Relaxed surfaces of BaNbS3 (P63/mmc)

Miller indices refer to the conventional cell with roughly a = 7.0 Å, c = 5.7 Å. A slab's termination, or an adsorbate's site, needn't be the most stable one. Unless it was free, the lattice is the bulk crystal's, which may come from another functional.

A (10-10) slab (4 Ba, 4 Nb and 12 S atoms), relaxed in RPBE:
20
Lattice="5.7879 0 0 0 7.044 0 0 0 26.0086" pbc="T T F"
S 1.447 0 7.867
Ba 1.447 3.522 8.477
S 4.341 1.828 8.893
S 4.341 5.216 8.893
Nb 2.961 0 9.839
Nb 5.721 0 9.839
S 1.447 1.725 10.997
S 1.447 5.319 10.997
S 4.341 0 11.95
Ba 4.341 3.522 12.183
Ba 1.447 0 13.826
S 1.447 3.522 14.059
S 4.341 1.797 15.012
S 4.341 5.247 15.012
Nb 0.067 3.522 16.17
Nb 2.827 3.522 16.17
S 1.447 1.694 17.115
S 1.447 5.35 17.115
Ba 4.341 0 17.532
S 4.341 3.522 18.142

A (10-10) slab with H added as an adsorbate (4 Ba, 1 H, 4 Nb and 12 S atoms), relaxed in RPBE with the first 12 atoms held:
21
Lattice="5.7879 0 0 0 7.044 0 0 0 26.0086" pbc="T T F"
S 1.447 0 6.617
Ba 1.447 3.522 7.227
S 4.341 1.828 7.643
S 4.341 5.216 7.643
Nb 2.961 0 8.589
Nb 5.721 0 8.589
S 1.447 1.725 9.747
S 1.447 5.319 9.747
S 4.341 0 10.7
Ba 4.341 3.522 10.933
Ba 1.447 0 12.576
S 1.447 3.522 12.809
S 4.34 5.501 13.668
S 4.341 1.889 13.947
Nb 2.978 3.801 14.856
Nb 5.703 3.801 14.856
S 1.447 5.696 15.647
S 1.446 2.084 16.313
Ba 4.34 0.058 16.382
S 4.341 3.845 16.918
H 1.448 2.804 17.461

A (10-10) slab with H added as an adsorbate (4 Ba, 1 H, 4 Nb and 12 S atoms), relaxed in RPBE with the first 12 atoms held:
21
Lattice="5.7879 0 0 0 7.044 0 0 0 26.0086" pbc="T T F"
S 1.447 0 6.617
Ba 1.447 3.522 7.227
S 4.341 1.828 7.643
S 4.341 5.216 7.643
Nb 2.961 0 8.589
Nb 5.721 0 8.589
S 1.447 1.725 9.747
S 1.447 5.319 9.747
S 4.341 0 10.7
Ba 4.341 3.522 10.933
Ba 1.447 0 12.576
S 1.447 3.522 12.809
S 4.341 1.679 13.793
S 4.341 5.111 13.876
Nb 0.122 3.381 14.921
Nb 2.772 3.381 14.921
S 1.447 1.377 15.723
S 1.447 4.9 16.329
Ba 4.341 6.926 16.28
S 4.341 2.996 17.03
H 4.341 4.023 17.926

A (10-10) slab (4 Ba, 4 Nb and 12 S atoms), relaxed in RPBE with the first 12 atoms held:
20
Lattice="5.7879 0 0 0 7.044 0 0 0 26.0086" pbc="T T F"
S 1.447 0 6.617
Ba 1.447 3.522 7.227
S 4.341 1.828 7.643
S 4.341 5.216 7.643
Nb 2.961 0 8.589
Nb 5.721 0 8.589
S 1.447 1.725 9.747
S 1.447 5.319 9.747
S 4.341 0 10.7
Ba 4.341 3.522 10.933
Ba 1.447 0 12.576
S 1.447 3.522 12.809
S 4.34 5.34 13.716
S 4.341 1.901 13.844
Nb 0.072 3.642 14.93
Nb 2.821 3.641 14.93
S 1.447 5.616 15.623
S 1.446 1.991 16.128
Ba 4.34 0.025 16.298
S 4.341 3.847 16.898

A (10-10) slab with OH added as an adsorbate (4 Ba, 1 H, 4 Nb, 1 O and 12 S atoms), relaxed in RPBE with the first 12 atoms held:
22
Lattice="5.7879 0 0 0 7.044 0 0 0 26.0086" pbc="T T F"
S 1.447 0 6.617
Ba 1.447 3.522 7.227
S 4.341 1.828 7.643
S 4.341 5.216 7.643
Nb 2.961 0 8.589
Nb 5.721 0 8.589
S 1.447 1.725 9.747
S 1.447 5.319 9.747
S 4.341 0 10.7
Ba 4.341 3.522 10.933
Ba 1.447 0 12.576
S 1.447 3.522 12.809
S 4.44 1.809 13.759
S 4.44 5.235 13.759
Nb 2.946 3.522 14.69
Nb 0.056 3.522 15.097
S 1.525 1.745 15.77
S 1.525 5.299 15.77
S 4.32 3.522 16.877
Ba 4.457 0 17.138
O 5.409 0 19.143
H 5.715 0 20.06

A (10-10) slab with OH added as an adsorbate (4 Ba, 1 H, 4 Nb, 1 O and 12 S atoms), relaxed in RPBE with the first 12 atoms held:
22
Lattice="5.7879 0 0 0 7.044 0 0 0 26.0086" pbc="T T F"
S 1.447 0 6.617
Ba 1.447 3.522 7.227
S 4.341 1.828 7.643
S 4.341 5.216 7.643
Nb 2.961 0 8.589
Nb 5.721 0 8.589
S 1.447 1.725 9.747
S 1.447 5.319 9.747
S 4.341 0 10.7
Ba 4.341 3.522 10.933
Ba 1.447 0 12.576
S 1.447 3.522 12.809
S 4.394 1.766 13.716
S 4.292 5.242 13.746
Nb 2.886 3.238 14.849
Nb 0.009 3.747 14.858
S 1.366 1.679 15.722
S 1.532 5.258 15.802
S 4.34 3.48 16.798
Ba 4.427 7.01 17.171
O 5.352 7.035 19.188
H 5.655 7.043 20.106
